Relaxed crystal structures

AgIrO2 (R-3m), relaxed in r2SCAN:
{"group": "R-3m", "cell": {"a": 3.163, "c": 18.416}, "sites": [["Ag", "3a", 0, 0, 0], ["Ir", "3b", 0, 0, 0.5], ["O", "6c", 0, 0, 0.115]]}

La2SiO (R-3m), relaxed in r2SCAN:
{"group": "R-3m", "cell": {"a": 4.017, "c": 19.801}, "sites": [["Si", "3a", 0, 0, 0], ["O", "3b", 0, 0, 0.5], ["La", "6c", 0, 0, 0.2385]]}

ScInO2 (R-3m), relaxed in r2SCAN:
{"group": "R-3m", "cell": {"a": 3.16, "c": 19.854}, "sites": [["In", "3a", 0, 0, 0], ["Sc", "3b", 0, 0, 0.5], ["O", "6c", 0, 0, 0.1132]]}

InAlO2 (R-3m), relaxed in r2SCANh:
{"group": "R-3m", "cell": {"a": 2.888, "c": 19.274}, "sites": [["In", "3a", 0, 0, 0], ["Al", "3b", 0, 0, 0.5], ["O", "6c", 0, 0, 0.1169]]}

TlAlO2 (R-3m), relaxed in r2SCAN:
{"group": "R-3m", "cell": {"a": 2.94, "c": 20.081}, "sites": [["Tl", "3a", 0, 0, 0], ["Al", "3b", 0, 0, 0.5], ["O", "6c", 0, 0, 0.1196]]}

AuCrO2 (R-3m), relaxed in r2SCAN:
{"group": "R-3m", "cell": {"a": 3.011, "c": 18.348}, "sites": [["Au", "3a", 0, 0, 0], ["Cr", "3b", 0, 0, 0.5], ["O", "6c", 0, 0, 0.1134]]}

AuGaO2 (P63/mmc), relaxed in r2SCAN:
{"group": "P6_3/mmc", "cell": {"a": 3.003, "c": 12.32}, "sites": [["Au", "2c", "1/3", "2/3", 0.25], ["Ga", "2a", 0, 0, 0], ["O", "4f", "1/3", "2/3", 0.0802]]}

AuGaO2 (P42/mmc), relaxed in r2SCAN:
{"group": "P4_2/mmc", "cell": {"a": 3.105, "c": 12.159}, "sites": [["Au", "2c", 0, 0.5, 0], ["Ga", "2e", 0, 0, 0.25], ["O", "4i", 0, 0.5, 0.1687]]}
